Relaxed structures: Fm-3m Ag(111) on P31c Si3N4(10-10)

12 cells of Ag(111) on 2 of Si3N4(10-10), with [10-1] along [0001]; the film is strained by +3.2% and −2.8% in the plane and +0.0% along its normal. The learned potential PET-MAD placed the film on the substrate, for up to three pairs of terminations. DFT then relaxed up to 6 Å on each side of the interface, with the rest of the substrate held and the rest of the film rigid, and the same atoms of each slab alone.

The interface (Ag60N96Si72), relaxed in r2SCAN+rVV10:
228
Lattice="5.6136 0 0 0 15.4883 0 0 0 44.8" pbc="T T F"
Si 5.57 0.753 7.217
Si 5.57 8.497 7.217
N 1.598 1.053 7.359
N 1.598 8.797 7.359
N 2.188 3.832 7.494
N 2.188 11.576 7.494
N 4.275 1.631 7.689
N 0.08 6.882 7.708
N 4.275 9.376 7.689
N 0.08 14.626 7.708
Si 2.639 2.337 7.841
Si 2.639 10.081 7.841
N 2.951 6.314 8.065
N 2.951 14.058 8.065
Si 1.681 7.311 8.319
Si 1.681 15.055 8.319
Si 2.659 4.718 8.809
Si 4.455 6.425 8.828
Si 2.659 12.462 8.809
Si 4.455 14.169 8.828
Si 4.406 1.581 9.507
N 4.346 4.861 9.504
Si 4.406 9.325 9.507
N 4.346 12.605 9.504
N 2.893 2.305 9.658
N 2.893 10.049 9.658
N 0.167 2.429 9.996
N 1.585 7.73 9.989
N 4.462 7.704 10.002
N 0.167 10.174 9.996
N 4.462 15.448 10.002
N 1.585 15.474 9.989
N 1.467 4.974 10.122
N 1.467 12.718 10.122
Si 5.582 4.106 10.434
Si 5.582 11.85 10.434
Si 1.6 1.611 10.52
Si 1.6 9.356 10.52
Si 1.617 6.413 11.072
Si 1.617 14.157 11.072
Si 4.442 7.4 11.675
Si 4.442 15.145 11.675
N 0.223 6.506 12.094
N 3.018 6.502 12.071
N 0.223 14.25 12.094
N 3.018 14.246 12.071
N 1.53 1.687 12.241
N 5.298 3.872 12.166
N 1.53 9.431 12.241
N 5.298 11.616 12.166
N 4.337 1.158 12.546
N 4.337 8.902 12.546
Si 5.612 2.301 12.817
Si 5.612 10.045 12.817
Si 5.612 5.221 13.201
Si 5.612 12.966 13.201
Si 2.806 1.349 13.367
Si 2.806 9.093 13.367
Si 2.806 6.173 13.75
Si 2.806 13.917 13.75
N 1.53 5.03 14.021
N 1.53 12.774 14.021
N 4.337 5.559 14.326
N 4.337 13.303 14.326
N 2.491 0 14.402
N 2.491 7.744 14.402
N 3.025 2.628 14.524
N 0.218 2.664 14.503
N 0.218 10.409 14.503
N 3.025 10.372 14.524
Si 1.64 3.558 14.938
Si 1.64 11.303 14.938
Si 4.447 2.557 15.516
Si 4.447 10.301 15.516
Si 2.806 0.222 16.087
Si 4.447 5.501 16.059
Si 2.806 7.966 16.087
Si 4.447 13.245 16.059
N 4.337 1.028 16.332
N 4.337 8.772 16.332
N 1.644 3.872 16.637
N 4.45 3.872 16.637
N 3.025 6.324 16.616
N 1.644 11.616 16.637
N 4.45 11.616 16.637
N 3.025 14.068 16.616
N 0.218 6.324 16.658
N 0.218 14.068 16.658
N 1.53 1.028 16.942
N 1.53 8.772 16.942
Si 5.612 0.222 17.187
Si 1.64 5.501 17.215
Si 5.612 7.966 17.187
Si 1.64 13.245 17.215
Si 1.64 2.557 17.758
Si 1.64 10.301 17.758
Si 4.447 3.558 18.336
Si 4.447 11.303 18.336
N 0.218 2.628 18.75
N 0.218 10.372 18.75
N 3.025 2.664 18.771
N 3.025 10.409 18.771
N 5.298 0 18.873
N 1.53 5.559 18.948
N 5.298 7.744 18.873
N 1.53 13.303 18.948
N 4.337 5.03 19.253
N 4.337 12.774 19.253
Si 5.612 6.173 19.524
Si 5.612 13.917 19.524
Si 5.612 1.349 19.907
Si 5.612 9.093 19.907
Si 2.806 5.221 20.073
Si 2.806 12.966 20.073
Si 2.806 2.301 20.457
Si 2.806 10.045 20.457
N 1.53 1.158 20.728
N 1.53 8.902 20.728
N 4.342 1.708 21.016
N 4.35 9.442 21.038
N 2.495 3.883 21.128
N 2.527 11.633 21.145
N 0.211 6.506 21.207
N 3.03 6.49 21.217
N 0.224 14.25 21.205
N 3.04 14.254 21.199
Si 1.634 7.396 21.636
Si 1.645 15.16 21.607
Si 4.439 6.405 22.23
Si 4.442 14.197 22.212
Si 4.453 1.693 22.744
Si 2.783 4.131 22.835
Si 4.398 9.347 22.768
Si 2.799 11.864 22.865
N 4.312 4.93 23.142
N 4.286 12.77 23.214
N 1.665 0.018 23.271
N 4.47 0.06 23.273
N 3.022 2.479 23.303
N 1.617 7.686 23.315
N 4.389 7.711 23.321
N 2.971 10.184 23.279
N 0.198 2.535 23.368
N 0.074 10.092 23.607
Si 1.616 1.652 23.786
N 1.537 4.897 23.782
Si 1.607 9.322 23.801
N 1.568 12.657 23.792
Si 5.579 4.156 24.093
Si 5.524 12.508 24.47
Si 1.705 14.245 24.463
Si 1.546 6.444 24.578
Si 4.517 15.139 24.94
Si 4.437 7.325 25.017
N 0.183 14.106 25.255
Si 5.449 10.022 25.395
N 1.536 1.586 25.521
N 0.159 6.508 25.516
N 1.459 9.402 25.539
N 2.861 6.87 25.63
N 2.964 14.64 25.556
N 5.225 3.796 25.745
N 5.125 11.578 25.828
N 4.434 1.085 25.896
N 4.283 8.876 25.863
Si 0.052 2.247 26.107
Si 2.642 8.504 26.341
Si 2.776 0.736 26.352
Ag 3.933 3.932 27.846
Ag 5.513 6.428 27.818
Ag 5.257 11.742 28.035
Ag 1.122 3.839 28.098
Ag 2.655 6.399 28.136
Ag 0.928 14.258 28.09
Ag 2.455 11.601 28.199
Ag 3.713 14.198 28.237
Ag 5.188 1.344 28.436
Ag 1.232 9.007 28.398
Ag 4.058 9.055 28.379
Ag 2.343 1.322 28.587
Ag 2.466 4.791 30.436
Ag 5.245 4.854 30.379
Ag 1.057 7.304 30.541
Ag 3.899 12.525 30.513
Ag 1.07 12.557 30.471
Ag 3.897 7.345 30.557
Ag 2.547 9.99 30.63
Ag 5.359 10.016 30.578
Ag 5.254 15.095 30.577
Ag 0.99 2.306 30.681
Ag 3.834 2.308 30.654
Ag 2.445 15.067 30.653
Ag 1.061 0.583 32.911
Ag 3.868 0.583 32.911
Ag 2.464 3.165 32.911
Ag 5.271 3.165 32.911
Ag 1.061 5.746 32.911
Ag 3.868 5.746 32.911
Ag 2.464 8.327 32.911
Ag 5.271 8.327 32.911
Ag 1.061 10.909 32.911
Ag 3.868 10.909 32.911
Ag 2.464 13.49 32.911
Ag 5.271 13.49 32.911
Ag 2.465 1.51 35.248
Ag 5.272 1.51 35.248
Ag 1.062 4.091 35.248
Ag 3.868 4.091 35.248
Ag 2.465 6.673 35.248
Ag 5.272 6.673 35.248
Ag 1.062 9.254 35.248
Ag 3.868 9.254 35.248
Ag 2.465 11.835 35.248
Ag 5.272 11.835 35.248
Ag 1.062 14.417 35.248
Ag 3.868 14.417 35.248
Ag 1.061 2.437 37.603
Ag 3.868 2.437 37.603
Ag 2.465 5.019 37.603
Ag 5.271 5.019 37.603
Ag 1.061 7.6 37.603
Ag 3.868 7.6 37.603
Ag 2.465 10.181 37.603
Ag 5.271 10.181 37.603
Ag 1.061 12.763 37.603
Ag 3.868 12.763 37.603
Ag 2.465 15.344 37.603
Ag 5.271 15.344 37.603

The strained slab of Fm-3m Ag(111) alone (Ag60), relaxed in r2SCAN+rVV10:
60
Lattice="5.6136 0 0 0 15.4883 0 0 0 22.4" pbc="T T F"
Ag 2.445 1.315 6.509
Ag 5.252 1.315 6.509
Ag 1.043 3.897 6.508
Ag 3.85 3.896 6.508
Ag 2.445 6.478 6.507
Ag 5.252 6.478 6.508
Ag 1.04 9.06 6.51
Ag 3.847 9.06 6.509
Ag 2.447 11.64 6.509
Ag 5.255 11.642 6.509
Ag 1.043 14.223 6.508
Ag 3.849 14.222 6.508
Ag 1.042 2.239 8.863
Ag 3.849 2.238 8.863
Ag 2.446 4.82 8.862
Ag 5.253 4.819 8.864
Ag 1.043 7.401 8.863
Ag 3.85 7.401 8.863
Ag 2.444 9.982 8.863
Ag 5.251 9.983 8.864
Ag 1.043 12.564 8.863
Ag 3.85 12.564 8.862
Ag 2.446 15.145 8.863
Ag 5.253 15.145 8.864
Ag 1.042 0.588 11.201
Ag 3.849 0.588 11.201
Ag 2.445 3.17 11.201
Ag 5.252 3.17 11.201
Ag 1.042 5.751 11.201
Ag 3.849 5.751 11.201
Ag 2.445 8.333 11.201
Ag 5.252 8.333 11.201
Ag 1.042 10.914 11.201
Ag 3.849 10.914 11.201
Ag 2.445 13.495 11.201
Ag 5.252 13.495 11.201
Ag 2.446 1.515 13.538
Ag 5.253 1.515 13.538
Ag 1.042 4.096 13.538
Ag 3.849 4.096 13.538
Ag 2.446 6.678 13.538
Ag 5.253 6.678 13.538
Ag 1.042 9.259 13.538
Ag 3.849 9.259 13.538
Ag 2.446 11.841 13.538
Ag 5.253 11.841 13.538
Ag 1.042 14.422 13.538
Ag 3.849 14.422 13.538
Ag 1.042 2.442 15.893
Ag 3.849 2.442 15.893
Ag 2.445 5.024 15.893
Ag 5.252 5.024 15.893
Ag 1.042 7.605 15.893
Ag 3.849 7.605 15.893
Ag 2.445 10.187 15.893
Ag 5.252 10.187 15.893
Ag 1.042 12.768 15.893
Ag 3.849 12.768 15.893
Ag 2.445 15.349 15.893
Ag 5.252 15.349 15.893

The interface (Ag60N96Si72), relaxed in r2SCAN+rVV10:
228
Lattice="5.6136 0 0 0 15.4883 0 0 0 44.8" pbc="T T F"
N 0.843 6.242 6.632
N 0.843 13.987 6.632
N 1.518 1.291 6.815
N 1.518 9.035 6.815
N 2.784 3.973 7.213
N 2.784 11.717 7.213
Si 0.678 0.008 7.323
Si 0.678 7.752 7.323
Si 1.839 5.329 7.515
Si 1.839 13.073 7.515
Si 1.753 2.566 7.824
Si 1.753 10.31 7.824
Si 4.159 3.574 8.482
Si 4.159 11.318 8.482
N 0.137 2.799 8.72
N 0.137 10.543 8.72
N 5.445 0 8.865
N 5.445 7.744 8.865
N 3.015 2.407 9.022
N 3.015 10.151 9.022
N 1.544 5.553 9.188
N 1.544 13.297 9.188
N 4.273 5.07 9.387
N 4.273 12.814 9.387
Si 5.596 6.179 9.642
Si 5.596 13.924 9.642
Si 5.58 1.431 9.91
Si 5.58 9.175 9.91
Si 2.796 5.232 10.305
Si 2.796 12.976 10.305
Si 2.785 2.238 10.672
Si 2.785 9.982 10.672
N 1.443 1.181 10.884
N 1.443 8.926 10.884
N 4.348 1.651 11.171
N 4.348 9.395 11.171
N 2.494 3.848 11.276
N 0.181 6.541 11.33
N 2.494 11.592 11.276
N 0.181 14.285 11.33
N 2.994 6.516 11.425
N 2.994 14.26 11.425
Si 1.587 7.454 11.786
Si 1.587 15.198 11.786
Si 4.447 6.429 12.372
Si 4.447 14.173 12.372
Si 4.447 1.629 12.915
Si 2.806 4.094 12.944
Si 4.447 9.373 12.915
Si 2.806 11.838 12.944
N 4.337 4.9 13.188
N 4.337 12.644 13.188
N 1.644 0 13.493
N 4.45 0 13.493
N 0.218 2.452 13.514
N 3.025 2.452 13.472
N 1.644 7.744 13.493
N 4.45 7.744 13.493
N 0.218 10.196 13.514
N 3.025 10.196 13.472
N 1.53 4.9 13.798
N 1.53 12.644 13.798
Si 5.612 4.094 14.043
Si 5.612 11.838 14.043
Si 1.64 1.629 14.071
Si 1.64 9.373 14.071
Si 1.64 6.429 14.615
Si 1.64 14.173 14.615
Si 4.447 7.431 15.193
Si 4.447 15.175 15.193
N 0.218 6.5 15.606
N 3.025 6.536 15.627
N 0.218 14.244 15.606
N 3.025 14.281 15.627
N 5.298 3.872 15.729
N 5.298 11.616 15.729
N 1.53 1.687 15.804
N 1.53 9.431 15.804
N 4.337 1.158 16.109
N 4.337 8.902 16.109
Si 5.612 2.301 16.38
Si 5.612 10.045 16.38
Si 5.612 5.221 16.764
Si 5.612 12.966 16.764
Si 2.806 1.349 16.929
Si 2.806 9.093 16.929
Si 2.806 6.173 17.313
Si 2.806 13.917 17.313
N 1.53 5.03 17.584
N 1.53 12.774 17.584
N 4.337 5.559 17.889
N 4.337 13.303 17.889
N 2.491 0 17.964
N 2.491 7.744 17.964
N 3.025 2.628 18.087
N 0.218 2.664 18.066
N 0.218 10.409 18.066
N 3.025 10.372 18.087
Si 1.64 3.558 18.5
Si 1.64 11.303 18.5
Si 4.447 2.557 19.078
Si 4.447 10.301 19.078
Si 4.447 5.501 19.622
Si 4.447 13.245 19.622
Si 2.806 0.222 19.65
Si 2.806 7.966 19.65
N 4.337 1.028 19.895
N 4.337 8.772 19.895
N 1.644 3.872 20.2
N 4.45 3.872 20.2
N 0.218 6.324 20.221
N 3.025 6.324 20.179
N 1.644 11.616 20.2
N 4.45 11.616 20.2
N 0.218 14.068 20.221
N 3.025 14.068 20.179
N 1.53 1.028 20.505
N 1.53 8.772 20.505
Si 5.612 0.222 20.749
Si 5.612 7.966 20.749
Si 1.64 5.501 20.778
Si 1.64 13.245 20.778
Si 1.642 2.559 21.31
Si 1.591 10.303 21.315
Si 4.465 3.564 21.906
Si 4.426 11.328 21.887
N 0.227 2.612 22.306
N 3.014 2.692 22.331
N 0.154 10.361 22.306
N 2.983 10.469 22.297
N 5.276 7.719 22.441
N 5.325 15.474 22.442
N 1.577 5.562 22.516
N 1.559 13.289 22.515
N 4.406 5.009 22.85
N 4.359 12.791 22.81
Si 0.065 6.18 23.143
Si 0.041 13.908 23.103
Si 0.021 1.336 23.46
Si 5.509 9.08 23.482
Si 2.867 5.242 23.645
Si 2.851 13.04 23.645
Si 2.734 10.086 23.935
Si 2.755 2.333 24.003
N 1.465 8.967 24.177
N 1.516 1.164 24.339
N 4.322 1.728 24.526
N 4.192 9.411 24.612
N 2.502 3.897 24.711
N 3.172 6.522 24.74
N 2.582 11.656 24.709
N 0.377 6.572 24.83
N 0.288 14.206 24.783
N 3.107 14.324 24.763
Si 1.837 7.556 25.168
Si 1.672 15.152 25.326
Si 4.592 6.385 25.841
Si 4.515 14.198 25.81
Si 4.21 1.452 26.182
Si 3.579 8.813 26.216
Si 3.378 11.609 26.201
Si 3.031 4.037 26.356
N 4.427 4.906 26.638
N 4.701 0.05 26.837
N 4.357 12.795 26.778
N 3.175 2.452 26.939
N 4.592 7.699 26.951
N 3.194 10.223 27.088
Ag 1.582 15.363 27.891
Ag 1.672 4.992 28.521
Ag 0.341 7.673 28.717
Ag 0.184 12.816 28.674
Ag 3.088 7.506 28.828
Ag 1.675 10.282 28.801
Ag 2.946 12.98 28.794
Ag 0.156 2.499 28.854
Ag 4.516 5.024 28.87
Ag 4.527 10.226 28.946
Ag 4.426 15.401 29.002
Ag 2.889 2.372 29.065
Ag 1.585 13.775 31.038
Ag 0.26 0.837 31.142
Ag 0.247 6.004 31.098
Ag 3.028 5.956 31.131
Ag 1.653 8.558 31.085
Ag 0.269 11.169 31.123
Ag 3.027 0.764 31.226
Ag 4.405 3.402 31.192
Ag 1.576 3.455 31.177
Ag 4.46 8.543 31.161
Ag 3.048 11.181 31.158
Ag 4.426 13.698 31.172
Ag 1.63 1.755 33.488
Ag 4.437 1.755 33.488
Ag 0.227 4.336 33.488
Ag 3.033 4.336 33.488
Ag 1.63 6.918 33.488
Ag 4.437 6.918 33.488
Ag 0.227 9.499 33.488
Ag 3.033 9.499 33.488
Ag 1.63 12.081 33.488
Ag 4.437 12.081 33.488
Ag 0.227 14.662 33.488
Ag 3.033 14.662 33.488
Ag 1.63 0.1 35.825
Ag 4.437 0.1 35.825
Ag 0.227 2.682 35.825
Ag 3.034 2.682 35.825
Ag 1.63 5.263 35.825
Ag 4.437 5.263 35.825
Ag 0.227 7.844 35.825
Ag 3.034 7.844 35.825
Ag 1.63 10.426 35.825
Ag 4.437 10.426 35.825
Ag 0.227 13.007 35.825
Ag 3.034 13.007 35.825
Ag 0.227 1.027 38.18
Ag 3.033 1.027 38.18
Ag 1.63 3.609 38.18
Ag 4.437 3.609 38.18
Ag 0.227 6.19 38.18
Ag 3.033 6.19 38.18
Ag 1.63 8.772 38.18
Ag 4.437 8.772 38.18
Ag 0.227 11.353 38.18
Ag 3.033 11.353 38.18
Ag 1.63 13.934 38.18
Ag 4.437 13.934 38.18
